Relaxed point defects in SnO2 (Pbca)

Each is one defect in a periodic cell, named by the atoms that it adds and removes. Nearby atoms may have rearranged, and its site needn't be the most stable one. Unless it was free, the lattice is the bulk crystal's, which may come from another functional.

O in place of one Sn atom (O65Sn31, charge +2, atomic moments summing to 1.6 μB), loosely relaxed in r2SCAN:
96
Lattice="9.6329 -5.7396 0 -9.6329 -5.7396 0 0 -5.7396 -10.9637" pbc="T T T"
O 2.237 -15.033 -10.811
O -7.049 -12.208 -10.822
O 2.541 -12.171 -10.784
O 2.254 -9.309 -10.83
Sn -1.261 -12.071 -10.19
Sn -3.601 -9.209 -10.229
Sn 6.091 -9.245 -10.183
Sn -1.231 -6.354 -10.204
O 0.195 -16.39 -9.981
O -4.905 -13.491 -10.032
O 4.684 -13.455 -10.024
O 0.118 -10.578 -10.035
O 4.951 -10.617 -9.164
O -0.149 -13.496 -9.119
Sn -6.033 -12.136 -9.054
O -4.747 -10.567 -9.15
O -0.119 -7.724 -9.147
Sn 1.265 -14.947 -8.997
Sn 3.555 -12.093 -8.987
Sn 1.278 -9.218 -9.018
O -2.584 -9.394 -8.463
O -2.305 -12.176 -8.412
O 7.055 -9.324 -8.365
O -2.209 -6.449 -8.348
O -7.244 -10.735 -8.135
O 2.561 -7.921 -8.079
O 2.546 -13.685 -8.043
O 2.255 -10.788 -8.04
Sn -1.341 -8.155 -7.57
Sn -1.339 -13.713 -7.433
Sn -3.604 -10.908 -7.437
Sn 6.046 -10.921 -7.439
O -0.007 -15.292 -7.333
O 4.677 -12.411 -7.278
O 0.156 -9.447 -7.257
O 4.659 -6.642 -7.275
O -0.149 -12.357 -6.435
O -4.649 -9.481 -6.439
O 4.951 -9.526 -6.412
O -0.027 -6.26 -6.363
Sn 3.576 -8.046 -6.286
Sn 1.252 -10.884 -6.245
Sn -6.095 -8.048 -6.224
O 0.521 -5.099 -6.033
O -2.542 -10.779 -5.668
O -2.163 -7.945 -5.731
O 7.361 -7.909 -5.624
O -2.559 -5.073 -5.638
O 2.576 -12.138 -5.304
O 2.229 -9.238 -5.317
O -7.277 -9.312 -5.239
O 2.451 -6.515 -5.243
O 0.007 -4.762 -4.767
Sn -1.238 -12.058 -4.694
Sn -3.572 -9.226 -4.709
Sn 6.061 -9.185 -4.689
O -4.86 -7.667 -4.557
O 4.68 -7.706 -4.56
Sn -1.418 -6.412 -4.64
O 0.135 -10.565 -4.538
O -4.667 -10.601 -3.681
O -0.128 -7.661 -3.691
O 9.526 -7.73 -3.713
O -4.674 -4.83 -3.68
Sn 1.378 -3.391 -3.552
Sn 1.256 -9.201 -3.497
Sn -6.035 -6.319 -3.517
Sn 3.592 -6.339 -3.485
O -2.526 -9.312 -2.936
O 7.395 -6.452 -2.906
O -2.531 -3.589 -2.917
O -2.28 -6.455 -2.849
O 2.283 -10.776 -2.577
O 2.543 -7.904 -2.568
O 2.243 -5.064 -2.615
O -7.042 -7.874 -2.546
Sn 6.1 -5.17 -1.967
Sn -3.581 -5.136 -1.951
Sn -1.215 -2.305 -1.983
Sn -1.243 -8.05 -1.929
O 0.137 -3.837 -1.931
O 0.132 -9.521 -1.798
O 4.706 -6.65 -1.785
O -4.921 -6.638 -1.796
O -4.72 -3.766 -0.957
O -0.128 -6.654 -0.926
O 4.979 -3.794 -0.948
O -0.096 -0.925 -0.943
Sn 1.289 -10.913 -0.782
Sn -6.026 -8.046 -0.789
Sn 3.542 -8.007 -0.768
Sn 1.251 -5.158 -0.805
O -2.586 -5.066 -0.159
O 7.116 -5.062 -0.167
O -2.229 -2.21 -0.171
O -2.24 -7.944 -0.141

O in place of one Sn atom (O65Sn31, charge -2), loosely relaxed in r2SCAN:
96
Lattice="9.6329 -5.7396 0 -9.6329 -5.7396 0 0 -5.7396 -10.9637" pbc="T T T"
O -7.095 -12.182 -10.852
O 2.2 -14.998 -10.795
O 2.566 -12.145 -10.809
O 2.285 -9.326 -10.793
Sn -1.244 -12.098 -10.185
Sn -3.54 -9.209 -10.207
Sn 6.034 -9.212 -10.201
Sn -1.249 -6.325 -10.19
O -4.968 -13.46 -10.051
O 0.098 -16.324 -10.017
O 4.678 -13.484 -10.01
O 0.126 -10.585 -10.023
O -0.12 -13.463 -9.194
O -4.548 -10.667 -9.232
O 4.928 -10.628 -9.181
O -0.108 -7.709 -9.154
Sn 3.537 -12.111 -8.978
Sn -6.071 -12.034 -9.046
Sn 1.267 -9.219 -9.014
Sn 1.216 -15.045 -8.824
O -2.25 -12.191 -8.381
O -2.521 -9.306 -8.405
O 6.999 -9.298 -8.406
O -2.194 -6.421 -8.343
O -7.157 -10.671 -8.209
O 2.585 -7.951 -8.122
O 2.495 -13.608 -8.007
O 2.265 -10.785 -8.048
Sn -1.243 -13.799 -7.453
Sn -3.558 -10.909 -7.454
Sn 6.049 -10.914 -7.45
Sn -1.227 -8.049 -7.457
O 4.676 -12.401 -7.273
O 0.157 -9.506 -7.282
O 4.656 -6.626 -7.278
O -9.607 -9.524 -7.225
O -4.607 -9.454 -6.471
O -0.159 -12.345 -6.434
O 4.933 -9.511 -6.433
Sn 1.257 -10.919 -6.254
Sn 3.541 -8.065 -6.335
Sn -6.122 -8.095 -6.238
O 0.089 -6.746 -6.218
O 1.329 -6.004 -6.205
O -2.535 -10.745 -5.663
O -2.152 -7.851 -5.661
O 7.314 -7.87 -5.653
O -2.613 -5.059 -5.655
O 2.549 -12.188 -5.306
O 2.286 -9.368 -5.322
O 2.306 -6.698 -5.302
O -7.201 -9.361 -5.185
Sn -1.261 -12.057 -4.715
Sn 6.054 -9.181 -4.714
Sn -3.538 -9.148 -4.737
Sn -1.197 -6.207 -4.66
O 0.105 -10.547 -4.559
O -4.879 -7.652 -4.573
O 4.604 -7.67 -4.595
O -0.261 -4.591 -4.257
O -4.682 -10.588 -3.724
O -0.121 -7.682 -3.658
O 9.538 -7.619 -3.671
O -4.718 -4.807 -3.682
Sn 1.227 -3.481 -3.645
Sn 1.245 -9.193 -3.533
Sn -6.078 -6.342 -3.523
Sn 3.532 -6.304 -3.515
O -2.562 -9.298 -2.933
O -2.311 -6.45 -2.916
O 7.36 -6.42 -2.918
O -2.628 -3.489 -2.879
O 2.244 -10.779 -2.58
O -7.067 -7.929 -2.595
O 2.559 -7.925 -2.585
O 2.207 -5.078 -2.609
Sn -1.266 -8.004 -1.98
Sn -3.572 -5.134 -1.978
Sn 6.056 -5.147 -1.99
Sn -1.218 -2.266 -1.988
O 0.101 -9.504 -1.819
O -4.949 -6.62 -1.803
O 4.666 -6.634 -1.808
O 0.216 -3.652 -1.746
O -0.146 -6.611 -0.965
O 4.935 -3.762 -0.974
O -0.152 -0.851 -0.952
O -4.701 -3.77 -0.935
Sn 1.245 -10.843 -0.758
Sn -6.096 -8.016 -0.807
Sn 3.531 -8.028 -0.761
Sn 1.238 -5.128 -0.797
O -2.276 -7.927 -0.183
O 7.041 -5.064 -0.173
O -2.512 -5.038 -0.207
O -2.245 -2.172 -0.168

O in place of one Sn atom (O65Sn31, charge -4), loosely relaxed in r2SCAN:
96
Lattice="9.6329 -5.7396 0 -9.6329 -5.7396 0 0 -5.7396 -10.9637" pbc="T T T"
O -7.103 -12.192 -10.859
O 2.21 -15.033 -10.756
O 2.585 -12.176 -10.807
O 2.299 -9.323 -10.753
Sn -1.217 -12.116 -10.209
Sn -3.523 -9.233 -10.236
Sn 6.041 -9.192 -10.233
Sn -1.261 -6.36 -10.22
O -4.975 -13.457 -10.072
O 0.095 -16.355 -9.999
O 4.694 -13.51 -10.004
O 0.158 -10.624 -10.017
O -0.182 -7.809 -9.265
O -0.109 -13.49 -9.21
O -4.565 -10.671 -9.235
O 4.911 -10.602 -9.221
Sn -6.077 -12.055 -9.045
Sn 3.544 -12.103 -8.998
Sn 1.251 -9.204 -8.992
Sn 1.217 -15.091 -8.77
O -2.348 -6.468 -8.5
O -2.237 -12.175 -8.404
O -2.544 -9.324 -8.425
O 7.001 -9.263 -8.445
O -7.2 -10.754 -8.156
O 2.271 -10.782 -8.057
O 2.587 -7.946 -8.086
O 2.529 -13.626 -8.046
Sn -1.239 -13.773 -7.468
Sn -3.559 -10.898 -7.454
Sn 6.051 -10.879 -7.501
Sn -1.289 -8.029 -7.474
O 4.697 -12.387 -7.314
O 0.107 -9.554 -7.319
O 4.688 -6.638 -7.29
O 9.628 -9.512 -7.203
O -0.129 -6.695 -6.666
O -4.637 -9.474 -6.453
O 4.898 -9.486 -6.458
O -0.127 -12.337 -6.448
Sn 1.255 -10.862 -6.261
Sn -6.074 -8.009 -6.26
Sn 3.533 -7.967 -6.265
O -2.537 -10.789 -5.663
O 7.331 -7.882 -5.679
O -2.606 -5.08 -5.742
O -2.223 -7.913 -5.642
O 2.654 -12.015 -5.354
O 2.204 -9.208 -5.329
O -7.361 -9.071 -5.305
O 2.634 -6.301 -5.176
Sn -0.904 -6.206 -4.929
Sn 6.09 -9.244 -4.754
O 1.32 -5.69 -4.755
Sn -1.23 -12.09 -4.726
Sn -3.526 -9.154 -4.73
O -4.904 -7.678 -4.552
O 4.677 -7.724 -4.55
O 0.137 -10.575 -4.539
O -0.582 -4.456 -4.149
O -4.628 -10.598 -3.693
O -0.135 -7.75 -3.739
O 9.575 -7.649 -3.689
O -4.714 -4.843 -3.701
Sn 1.206 -3.674 -3.726
Sn 1.246 -9.197 -3.502
Sn -6.093 -6.363 -3.515
Sn 3.625 -6.337 -3.421
O -2.27 -6.432 -2.98
O -2.542 -9.301 -2.919
O 7.406 -6.416 -2.926
O -2.709 -3.434 -2.856
O 2.25 -10.772 -2.559
O -7.088 -7.949 -2.612
O 2.571 -7.93 -2.535
O 2.391 -5.004 -2.457
Sn -1.274 -7.943 -2.052
Sn -3.533 -5.17 -2.027
Sn 6.112 -5.151 -1.985
Sn -1.186 -2.308 -2.034
O 0.105 -9.466 -1.794
O -4.944 -6.637 -1.805
O 0.245 -3.692 -1.756
O 4.749 -6.676 -1.744
O -0.107 -6.618 -0.989
O 4.946 -3.765 -0.988
O -0.153 -0.851 -0.983
O -4.712 -3.838 -0.931
Sn -6.114 -8.036 -0.833
Sn 1.277 -5.129 -0.773
Sn 1.228 -10.843 -0.745
Sn 3.551 -8.078 -0.731
O -2.265 -7.913 -0.214
O -2.493 -5.056 -0.222
O 7.069 -5.045 -0.185
O -2.26 -2.19 -0.237

O in place of one Sn atom (O65Sn31, charge -6), loosely relaxed in r2SCAN:
96
Lattice="9.6329 -5.7396 0 -9.6329 -5.7396 0 0 -5.7396 -10.9637" pbc="T T T"
O 2.205 -15.044 -10.798
O -7.161 -12.219 -10.811
O 2.561 -12.2 -10.81
O 2.403 -9.412 -10.688
Sn 6.042 -9.207 -10.257
Sn -1.219 -12.114 -10.239
Sn -3.537 -9.24 -10.239
Sn -1.254 -6.382 -10.246
O 0.08 -16.348 -10.058
O -4.955 -13.446 -10.074
O 4.694 -13.494 -10.031
O 0.151 -10.617 -10.024
O -0.165 -7.799 -9.254
O -0.078 -13.445 -9.238
O -4.586 -10.664 -9.235
O 4.922 -10.605 -9.218
Sn -6.087 -12.076 -9.02
Sn 3.547 -12.103 -9.01
Sn 1.261 -9.21 -8.995
Sn 1.224 -15.087 -8.852
O 6.991 -9.255 -8.461
O -2.32 -6.46 -8.499
O -2.227 -12.159 -8.429
O -2.539 -9.322 -8.438
O -7.208 -10.742 -8.18
O 2.258 -10.819 -8.072
O 2.621 -7.986 -8.084
O 2.541 -13.651 -8.042
Sn -1.242 -13.754 -7.507
Sn -3.557 -10.895 -7.468
Sn 6.085 -10.884 -7.491
Sn -1.283 -8.032 -7.431
O -0.037 -15.252 -7.339
O 4.715 -12.393 -7.336
O 0.113 -9.575 -7.332
O 4.741 -6.674 -7.328
O -0.113 -6.733 -6.623
O -4.635 -9.487 -6.469
O 4.925 -9.526 -6.454
O -0.125 -12.357 -6.449
Sn 1.253 -10.886 -6.267
Sn -6.055 -8.025 -6.259
Sn 3.574 -7.978 -6.228
O -2.564 -10.829 -5.673
O -2.217 -7.981 -5.657
O 7.379 -7.93 -5.691
O -2.497 -5.028 -5.731
O 2.635 -12.061 -5.383
O 2.257 -9.331 -5.337
O 2.591 -6.607 -5.205
O 0.859 -4.807 -5.243
Sn -0.69 -5.935 -4.899
O -6.916 -8.961 -4.829
Sn -1.256 -12.096 -4.73
Sn 6.095 -9.267 -4.733
Sn -3.528 -9.137 -4.726
O 0.104 -10.572 -4.555
O -4.761 -7.54 -4.619
O 4.814 -7.736 -4.536
O -4.635 -10.588 -3.71
O 9.526 -7.71 -3.73
O -0.065 -7.632 -3.747
O -4.736 -4.869 -3.709
Sn 1.143 -3.666 -3.695
Sn 1.255 -9.165 -3.557
Sn -6.098 -6.431 -3.533
Sn 3.583 -6.338 -3.548
O -0.739 -4.669 -3.297
O -2.487 -9.377 -2.946
O -2.478 -6.598 -2.934
O 7.396 -6.466 -2.937
O -2.867 -3.365 -2.784
O 2.221 -10.796 -2.612
O 2.608 -7.978 -2.568
O -7.122 -7.899 -2.522
O 2.269 -5.1 -2.541
Sn -1.27 -7.934 -2.101
Sn -1.199 -2.422 -2.05
Sn -3.561 -5.197 -2.029
Sn 6.101 -5.183 -2.016
O 0.124 -9.434 -1.837
O -5.017 -6.6 -1.755
O 4.682 -6.637 -1.79
O 0.447 -3.432 -1.519
O -0.119 -6.608 -1
O 4.961 -3.746 -1.02
O -0.221 -0.814 -1.046
O -4.744 -3.859 -0.906
Sn 1.217 -10.866 -0.807
Sn 3.551 -8.068 -0.773
Sn -6.133 -8.033 -0.796
Sn 1.267 -5.122 -0.79
O -2.232 -7.953 -0.21
O -2.508 -5.062 -0.223
O 7.032 -5.09 -0.191
O -2.256 -2.221 -0.229

O in place of one Sn atom (O65Sn31, charge +1, atomic moments summing to 2.5 μB), loosely relaxed in r2SCAN:
96
Lattice="9.6329 -5.7396 0 -9.6329 -5.7396 0 0 -5.7396 -10.9637" pbc="T T T"
O 2.238 -15.022 -10.8
O -7.056 -12.21 -10.814
O 2.537 -12.152 -10.791
O 2.259 -9.297 -10.825
Sn -1.256 -12.033 -10.22
Sn -3.609 -9.198 -10.224
Sn 6.1 -9.227 -10.195
Sn -1.239 -6.339 -10.195
O -4.908 -13.485 -10.052
O 0.113 -10.535 -10.058
O 4.681 -13.436 -10.032
O 0.176 -16.364 -9.945
O -0.147 -13.427 -9.19
O -4.754 -10.566 -9.165
O 4.969 -10.59 -9.168
O -0.129 -7.71 -9.146
Sn 1.254 -14.887 -9.003
Sn -6.032 -12.153 -9.038
Sn 3.562 -12.053 -9.004
Sn 1.275 -9.194 -9.012
O -2.297 -12.139 -8.435
O -2.605 -9.355 -8.446
O 7.126 -9.336 -8.387
O -2.21 -6.427 -8.341
O -7.188 -10.669 -8.169
O 2.552 -13.631 -8.073
O 2.248 -10.774 -8.06
O 2.551 -7.907 -8.056
Sn -1.302 -13.671 -7.478
Sn -1.333 -8.122 -7.547
Sn -3.621 -10.899 -7.446
Sn 6.052 -10.888 -7.434
O 4.685 -12.387 -7.289
O 0.141 -9.451 -7.262
O 4.713 -6.688 -7.313
O 0.138 -15.144 -7.224
O -0.141 -12.328 -6.454
O -4.696 -9.495 -6.435
O 4.957 -9.493 -6.425
Sn -6.105 -8.023 -6.255
Sn 1.262 -10.871 -6.244
Sn 3.551 -7.985 -6.209
O -0.008 -6.583 -6.21
O 0.717 -5.492 -5.866
O -2.565 -10.786 -5.673
O -2.235 -7.96 -5.728
O 7.386 -7.909 -5.665
O -2.542 -5.074 -5.639
O -7.477 -9.191 -5.382
O 2.581 -12.133 -5.32
O 2.272 -9.332 -5.293
O 2.573 -6.549 -5.206
Sn -1.248 -12.064 -4.71
Sn -3.599 -9.239 -4.708
Sn 6.084 -9.191 -4.71
O 0.123 -4.998 -4.682
O -4.911 -7.697 -4.558
Sn -1.446 -6.447 -4.627
O 0.121 -10.577 -4.53
O 4.759 -7.719 -4.505
O -4.688 -10.589 -3.672
O 9.496 -7.751 -3.73
O -0.181 -7.732 -3.669
O -4.665 -4.852 -3.702
Sn 1.34 -3.415 -3.59
Sn 1.257 -9.199 -3.504
Sn -6.06 -6.314 -3.529
Sn 3.566 -6.349 -3.516
O -2.545 -9.317 -2.931
O 7.392 -6.447 -2.907
O -2.527 -3.598 -2.919
O -2.308 -6.473 -2.838
O 2.271 -10.784 -2.566
O -7.055 -7.896 -2.582
O 2.255 -5.028 -2.613
O 2.523 -7.912 -2.54
Sn 6.076 -5.172 -1.975
Sn -3.596 -5.132 -1.963
Sn -1.227 -2.296 -1.982
Sn -1.246 -8.069 -1.921
O 0.131 -3.814 -1.927
O 0.134 -9.535 -1.777
O -4.945 -6.631 -1.804
O 4.677 -6.632 -1.788
O -0.138 -6.622 -0.961
O -4.722 -3.754 -0.961
O 4.972 -3.787 -0.948
O -0.102 -0.915 -0.931
Sn 1.286 -10.903 -0.759
Sn -6.042 -8.042 -0.809
Sn 3.536 -7.998 -0.774
Sn 1.252 -5.136 -0.816
O -2.249 -7.923 -0.151
O 7.11 -5.055 -0.176
O -2.595 -5.045 -0.172
O -2.241 -2.195 -0.17

O in place of one Sn atom (O65Sn31, charge -1, atomic moments summing to 0.9 μB), loosely relaxed in r2SCAN:
96
Lattice="9.6329 -5.7396 0 -9.6329 -5.7396 0 0 -5.7396 -10.9637" pbc="T T T"
O 2.214 -15.014 -10.763
O -7.083 -12.178 -10.848
O 2.562 -12.143 -10.809
O 2.258 -9.311 -10.817
Sn -1.247 -12.099 -10.181
Sn -3.556 -9.212 -10.213
Sn 6.041 -9.216 -10.194
Sn -1.248 -6.328 -10.193
O 0.106 -16.333 -10.01
O -4.964 -13.463 -10.046
O 4.683 -13.473 -10.017
O 0.114 -10.576 -10.038
O -0.122 -13.461 -9.181
O -4.607 -10.634 -9.21
O 4.926 -10.623 -9.175
O -0.112 -7.711 -9.155
Sn 3.539 -12.11 -8.981
Sn -6.074 -12.049 -9.048
Sn 1.26 -9.226 -9.022
Sn 1.206 -15.044 -8.816
O -2.262 -12.191 -8.383
O -2.54 -9.327 -8.42
O 7.004 -9.302 -8.398
O -2.195 -6.426 -8.342
O 2.257 -10.79 -8.051
O -7.207 -10.728 -8.147
O 2.566 -7.947 -8.123
O 2.517 -13.636 -8.018
Sn -3.572 -10.915 -7.452
Sn -1.255 -8.076 -7.492
Sn -1.249 -13.795 -7.449
Sn 6.053 -10.913 -7.45
O 4.679 -12.398 -7.275
O 0.144 -9.506 -7.288
O 4.656 -6.643 -7.288
O 0.017 -3.79 -7.213
O -4.611 -9.455 -6.464
O -0.158 -12.347 -6.43
O 4.93 -9.52 -6.426
Sn 3.537 -8.073 -6.351
Sn 1.25 -10.91 -6.254
Sn -6.108 -8.075 -6.237
O 0.152 -6.751 -6.209
O 1.27 -5.86 -6.062
O -2.538 -10.747 -5.663
O -2.137 -7.865 -5.68
O 7.309 -7.87 -5.649
O -2.6 -5.06 -5.647
O 2.336 -6.58 -5.353
O 2.56 -12.165 -5.307
O 2.257 -9.323 -5.332
O -7.208 -9.334 -5.196
Sn -1.263 -12.056 -4.716
Sn -3.544 -9.161 -4.732
Sn 6.044 -9.173 -4.716
Sn -1.235 -6.255 -4.669
O 0.11 -10.553 -4.552
O 4.574 -7.662 -4.609
O -4.867 -7.643 -4.57
O -0.117 -4.67 -4.4
O -4.679 -10.588 -3.712
O -0.124 -7.681 -3.657
O 9.523 -7.649 -3.685
O -4.714 -4.795 -3.678
Sn 1.266 -3.447 -3.628
Sn 1.244 -9.196 -3.524
Sn -6.07 -6.328 -3.522
Sn 3.546 -6.304 -3.493
O -2.558 -9.294 -2.933
O -2.289 -6.434 -2.912
O 7.363 -6.424 -2.916
O -2.584 -3.521 -2.911
O 2.251 -10.772 -2.574
O -7.066 -7.91 -2.585
O 2.55 -7.914 -2.579
O 2.218 -5.068 -2.613
Sn -1.263 -8.011 -1.967
Sn -3.571 -5.13 -1.976
Sn 6.064 -5.147 -1.981
Sn -1.222 -2.264 -1.985
O 0.108 -9.505 -1.81
O -4.939 -6.623 -1.809
O 4.677 -6.641 -1.801
O 0.169 -3.723 -1.821
O -0.145 -6.62 -0.958
O 4.938 -3.767 -0.967
O -4.701 -3.761 -0.948
O -0.134 -0.87 -0.948
Sn 1.252 -10.846 -0.752
Sn -6.083 -8.016 -0.803
Sn 3.525 -8.028 -0.753
Sn 1.235 -5.137 -0.803
O -2.275 -7.93 -0.178
O -2.536 -5.05 -0.195
O 7.052 -5.064 -0.171
O -2.241 -2.182 -0.169

O in place of one Sn atom (O65Sn31, charge -3, atomic moments summing to 0.9 μB), loosely relaxed in r2SCAN:
96
Lattice="9.6329 -5.7396 0 -9.6329 -5.7396 0 0 -5.7396 -10.9637" pbc="T T T"
O -7.102 -12.186 -10.863
O 2.199 -15.024 -10.765
O 2.582 -12.161 -10.822
O 2.296 -9.335 -10.781
Sn -1.227 -12.11 -10.197
Sn -3.519 -9.22 -10.21
Sn 6.045 -9.19 -10.218
Sn -1.254 -6.346 -10.194
O -4.966 -13.451 -10.068
O 0.096 -16.34 -10.001
O 4.682 -13.506 -9.989
O 0.151 -10.613 -10.028
O -0.115 -13.484 -9.204
O -4.551 -10.667 -9.236
O 4.918 -10.604 -9.208
O -0.161 -7.768 -9.215
Sn -6.07 -12.041 -9.056
Sn 3.537 -12.096 -8.994
Sn 1.247 -9.205 -9.009
Sn 1.214 -15.079 -8.784
O -2.232 -12.172 -8.39
O -2.541 -9.298 -8.393
O 7.005 -9.271 -8.424
O -2.304 -6.456 -8.447
O -7.174 -10.721 -8.183
O 2.274 -10.772 -8.057
O 2.588 -7.945 -8.114
O 2.509 -13.612 -8.028
Sn -1.235 -13.776 -7.457
Sn -3.555 -10.893 -7.456
Sn 6.058 -10.898 -7.493
Sn -1.257 -8.018 -7.427
O 4.685 -12.39 -7.3
O 0.115 -9.55 -7.321
O 4.706 -6.654 -7.316
O -9.61 -9.498 -7.191
O 4.923 -9.52 -6.45
O -0.143 -6.714 -6.486
O -0.139 -12.335 -6.431
O -4.673 -9.501 -6.44
Sn 1.25 -10.868 -6.264
Sn -6.096 -8.028 -6.258
Sn 3.58 -8.032 -6.335
O 7.337 -7.89 -5.657
O -2.63 -5.077 -5.703
O -2.57 -10.791 -5.648
O -2.267 -7.931 -5.617
O 1.656 -5.545 -5.556
O 2.6 -12.076 -5.336
O 2.238 -9.24 -5.341
O -7.298 -9.165 -5.218
O 2.634 -6.467 -5.225
Sn -1.11 -6.239 -4.832
Sn -1.25 -12.066 -4.721
Sn -3.57 -9.172 -4.715
Sn 6.083 -9.228 -4.731
O 0.114 -10.541 -4.554
O -4.922 -7.674 -4.557
O 4.668 -7.723 -4.57
O -0.421 -4.553 -4.169
O -4.669 -10.597 -3.667
O -0.057 -7.655 -3.693
O 9.546 -7.621 -3.668
O -4.715 -4.831 -3.685
Sn 1.184 -3.543 -3.652
Sn 1.255 -9.19 -3.521
Sn -6.091 -6.354 -3.517
Sn 3.629 -6.367 -3.416
O -2.286 -6.443 -2.981
O -2.548 -9.299 -2.919
O 7.376 -6.415 -2.922
O -2.667 -3.464 -2.861
O 2.235 -10.786 -2.575
O -7.08 -7.95 -2.596
O 2.221 -5.11 -2.611
O 2.605 -7.964 -2.543
Sn -1.26 -7.958 -2.037
Sn -3.545 -5.161 -2.002
Sn 6.106 -5.141 -1.965
Sn -1.219 -2.277 -2.001
O 0.106 -9.473 -1.816
O -4.944 -6.637 -1.808
O 4.735 -6.662 -1.731
O 0.23 -3.648 -1.726
O -0.127 -6.614 -0.978
O 4.939 -3.767 -0.975
O -0.166 -0.84 -0.968
O -4.699 -3.818 -0.92
Sn 1.226 -10.841 -0.751
Sn -6.104 -8.025 -0.816
Sn 1.256 -5.134 -0.798
Sn 3.548 -8.077 -0.719
O -2.27 -7.912 -0.214
O -2.492 -5.045 -0.217
O 7.068 -5.044 -0.167
O -2.264 -2.173 -0.203

O in place of one Sn atom (O65Sn31, charge -5, atomic moments summing to 0.9 μB), loosely relaxed in r2SCAN:
96
Lattice="9.6329 -5.7396 0 -9.6329 -5.7396 0 0 -5.7396 -10.9637" pbc="T T T"
O 2.224 -15.032 -10.786
O -7.141 -12.21 -10.826
O 2.57 -12.186 -10.813
O 2.364 -9.375 -10.729
Sn -1.215 -12.105 -10.225
Sn -3.534 -9.229 -10.237
Sn 6.044 -9.198 -10.249
Sn -1.254 -6.354 -10.224
O -4.957 -13.445 -10.078
O 0.094 -16.339 -10.035
O 4.695 -13.489 -10.029
O 0.159 -10.61 -10.029
O -0.163 -7.798 -9.266
O -0.08 -13.454 -9.237
O -4.574 -10.66 -9.238
O 4.921 -10.601 -9.221
Sn -6.076 -12.071 -9.022
Sn 3.549 -12.104 -9.005
Sn 1.27 -9.204 -8.995
Sn 1.241 -15.077 -8.835
O 7.008 -9.264 -8.458
O -2.325 -6.456 -8.488
O -2.221 -12.16 -8.42
O -2.53 -9.32 -8.438
O -7.196 -10.741 -8.174
O 2.267 -10.809 -8.07
O 2.625 -7.978 -8.087
O 2.546 -13.64 -8.037
Sn -1.23 -13.76 -7.503
Sn -3.551 -10.893 -7.466
Sn 6.066 -10.874 -7.493
Sn -1.274 -8.038 -7.462
O 0.014 -15.227 -7.289
O 4.699 -12.377 -7.314
O 0.119 -9.572 -7.331
O 4.744 -6.663 -7.322
O -0.107 -6.746 -6.628
O -0.122 -12.349 -6.451
O -4.595 -9.45 -6.478
O 4.929 -9.505 -6.449
Sn 1.263 -10.887 -6.267
Sn -6.062 -8.033 -6.252
Sn 3.571 -7.967 -6.226
O -2.541 -10.794 -5.674
O 7.376 -7.914 -5.694
O -2.53 -5.039 -5.737
O -2.206 -7.919 -5.634
O 2.604 -12.103 -5.349
O 2.272 -9.337 -5.327
O 2.588 -6.576 -5.218
O 0.685 -4.9 -5.092
O -7.017 -9.145 -5.01
Sn -0.894 -6.154 -4.91
Sn -1.25 -12.088 -4.74
Sn 6.11 -9.248 -4.732
Sn -3.522 -9.134 -4.721
O -4.819 -7.59 -4.587
O 0.123 -10.585 -4.545
O 4.806 -7.735 -4.522
O -4.636 -10.581 -3.714
O -0.084 -7.691 -3.734
O 9.512 -7.727 -3.734
O -4.705 -4.857 -3.704
Sn 1.179 -3.62 -3.663
Sn 3.58 -6.328 -3.553
Sn 1.267 -9.181 -3.545
Sn -6.083 -6.381 -3.526
O -0.729 -4.76 -3.473
O -2.495 -9.364 -2.938
O -2.444 -6.591 -2.943
O 7.4 -6.442 -2.938
O -2.759 -3.412 -2.802
O 2.238 -10.791 -2.59
O 2.598 -7.962 -2.566
O -7.094 -7.923 -2.577
O 2.268 -5.082 -2.547
Sn -1.265 -7.956 -2.066
Sn -3.544 -5.192 -2.018
Sn 6.089 -5.168 -2.01
Sn -1.206 -2.323 -2.018
O 0.132 -9.447 -1.819
O -5.003 -6.597 -1.765
O 4.683 -6.629 -1.797
O 0.366 -3.505 -1.615
O -0.127 -6.596 -1.003
O 4.956 -3.742 -1.013
O -0.192 -0.809 -1.018
O -4.717 -3.833 -0.928
Sn 1.235 -10.847 -0.778
Sn 3.558 -8.056 -0.776
Sn -6.124 -8.026 -0.811
Sn 1.27 -5.125 -0.79
O -2.24 -7.936 -0.205
O -2.498 -5.051 -0.221
O 7.045 -5.067 -0.195
O -2.262 -2.187 -0.219
